Relaxed structures from a DFT study of Mn on In's site at the I2 stacking fault on (0001) in InN (P63mc)

They can include metastable forms and reference structures, such as a clean host or a free molecule. Learned potentials proposed many of the starting structures, and made any amorphous part.

A guest at one site (In95MnN96, charge -1, net moment 5 μB), relaxed in r2SCAN:
192
Lattice="10.6427 -6.1446 0 0 12.2892 0 -1.7738 -1.0241 22.9259" pbc="T T T"
Mn 10.64 6.144 0.001
N 0.002 0.002 2.07
N 5.322 -3.071 2.153
N 8.87 -3.072 2.152
N 3.548 0.001 2.152
N 7.096 0.001 2.155
N 1.774 3.073 2.152
N 5.321 3.073 2.154
N 8.869 3.074 2.152
N 0 6.146 2.153
N 3.548 6.146 2.155
N 7.096 6.146 2.152
N 1.773 9.219 2.152
In 8.892 -5.133 2.813
In 7.099 -2.05 2.838
In 3.546 -2.046 2.837
In 1.752 1.012 2.813
In 5.318 1.023 2.838
In 8.87 1.029 2.838
In 0 4.095 2.837
In 3.544 4.095 2.838
In 7.097 4.098 2.837
In 1.773 7.174 2.838
In 5.325 7.168 2.838
In 0 10.269 2.813
N 8.871 -5.121 4.998
N 3.549 -2.048 5.01
N 7.096 -2.047 5.011
N 1.772 1.024 4.998
N 5.321 1.025 5.011
N 8.869 1.025 5.011
N 0 4.099 5.01
N 3.547 4.098 5.011
N 7.094 4.097 5.01
N 1.774 7.17 5.011
N 5.322 7.17 5.011
N 0 10.245 4.998
In 5.322 -3.071 5.7
In 8.87 -3.076 5.694
In 0 0.001 5.694
In 3.543 0.003 5.694
In 7.095 0.001 5.699
In 1.773 3.069 5.694
In 5.321 3.073 5.7
In 8.873 3.076 5.694
In 0 6.146 5.7
In 3.548 6.146 5.699
In 7.1 6.147 5.694
In 1.77 9.221 5.694
N 5.322 -3.071 7.871
N 8.869 -3.072 7.867
N 0 0.001 7.868
N 3.547 0.001 7.868
N 7.095 0.001 7.871
N 1.773 3.073 7.868
N 5.321 3.073 7.871
N 8.87 3.074 7.867
N 0 6.146 7.871
N 3.548 6.145 7.871
N 7.096 6.146 7.867
N 1.773 9.218 7.867
In 8.869 -5.119 8.564
In 3.547 -2.047 8.564
In 7.096 -2.047 8.565
In 1.773 1.025 8.565
In 5.32 1.025 8.565
In 8.869 1.026 8.565
In 0 4.097 8.564
In 3.546 4.097 8.565
In 7.096 4.098 8.563
In 1.774 7.171 8.565
In 5.322 7.169 8.565
In 0 10.243 8.564
N 8.869 -5.119 10.74
N 3.548 -2.048 10.741
N 7.095 -2.046 10.742
N 1.773 1.025 10.741
N 5.32 1.025 10.742
N 8.869 1.026 10.741
N 0 4.098 10.741
N 3.546 4.097 10.742
N 7.095 4.097 10.739
N 1.774 7.17 10.742
N 5.322 7.169 10.742
N 0 10.242 10.74
In 7.095 -4.095 11.446
In 1.774 -1.024 11.445
In 5.321 -1.023 11.448
In 8.869 -1.023 11.448
In 0 2.05 11.445
In 3.547 2.049 11.448
In 7.094 2.049 11.445
In 1.773 5.122 11.448
In 5.321 5.121 11.445
In 8.869 5.121 11.444
In 0 8.194 11.446
In 3.548 8.194 11.448
N 7.095 -4.095 13.619
N 1.774 -1.024 13.619
N 5.321 -1.023 13.622
N 8.869 -1.023 13.622
N 3.547 2.049 13.622
N 7.094 2.049 13.619
N -0.001 2.05 13.619
N 1.773 5.121 13.622
N 5.32 5.121 13.619
N 8.869 5.121 13.617
N 0.001 8.194 13.619
N 3.548 8.194 13.622
In 5.322 -3.072 14.327
In 8.869 -3.072 14.327
In 0 0.001 14.321
In 3.546 0 14.327
In 7.095 0.002 14.327
In 1.772 3.073 14.327
In 5.321 3.073 14.327
In 8.868 3.073 14.322
In 0 6.146 14.327
In 3.548 6.145 14.327
In 7.094 6.146 14.322
In 1.773 9.218 14.327
N 5.323 -3.072 16.494
N 8.869 -3.073 16.493
N 0 0.001 16.484
N 3.546 0 16.494
N 7.095 0.003 16.493
N 1.772 3.072 16.494
N 5.322 3.074 16.493
N 8.868 3.073 16.484
N 0 6.147 16.494
N 3.549 6.144 16.493
N 7.095 6.145 16.484
N 1.772 9.219 16.493
In 7.096 -4.101 17.197
In 1.768 -1.021 17.198
In 5.321 -1.023 17.194
In 8.869 -1.024 17.193
In -0.001 2.044 17.198
In 3.548 2.049 17.193
In 7.099 2.052 17.197
In 1.773 5.121 17.194
In 5.326 5.123 17.197
In 8.869 5.121 17.188
In -0.004 8.197 17.197
In 3.547 8.194 17.193
N 8.869 5.121 19.339
N 7.097 -4.105 19.361
N 1.764 -1.021 19.361
N 5.321 -1.024 19.36
N 8.868 -1.022 19.357
N -0.003 2.04 19.361
N 3.546 2.048 19.357
N 7.101 2.055 19.361
N 1.773 5.121 19.36
N 5.329 5.123 19.361
N -0.007 8.2 19.361
N 3.548 8.193 19.357
In 5.326 -3.076 20.058
In 8.869 -3.072 20.056
In -0.017 -0.009 20.094
In 3.541 -0.002 20.058
In 7.095 0.007 20.058
In 1.768 3.069 20.058
In 5.321 3.073 20.056
In 8.868 3.093 20.092
In 3.553 6.143 20.058
In 7.111 6.135 20.091
In -0.001 6.152 20.058
In 1.773 9.218 20.056
N 5.331 -3.077 22.224
N 8.869 -3.069 22.22
N 3.54 -0.005 22.224
N 7.094 0.01 22.223
N 1.765 3.07 22.224
N 5.317 3.071 22.22
N 8.866 3.147 22.249
N 3.555 6.14 22.223
N 7.157 6.106 22.249
N 0 6.157 22.224
N 1.776 9.217 22.22
N -0.062 -0.035 22.251
In 3.549 -4.096 22.909
In 7.109 -4.131 22.905
In 1.739 -1.017 22.905
In 5.322 -1.024 22.91
In 8.869 -1.021 22.909
In -0.012 2.016 22.905
In 3.545 2.048 22.909
In 7.116 2.076 22.905
In 1.773 5.122 22.91
In 5.355 5.126 22.905
In -0.024 8.224 22.905
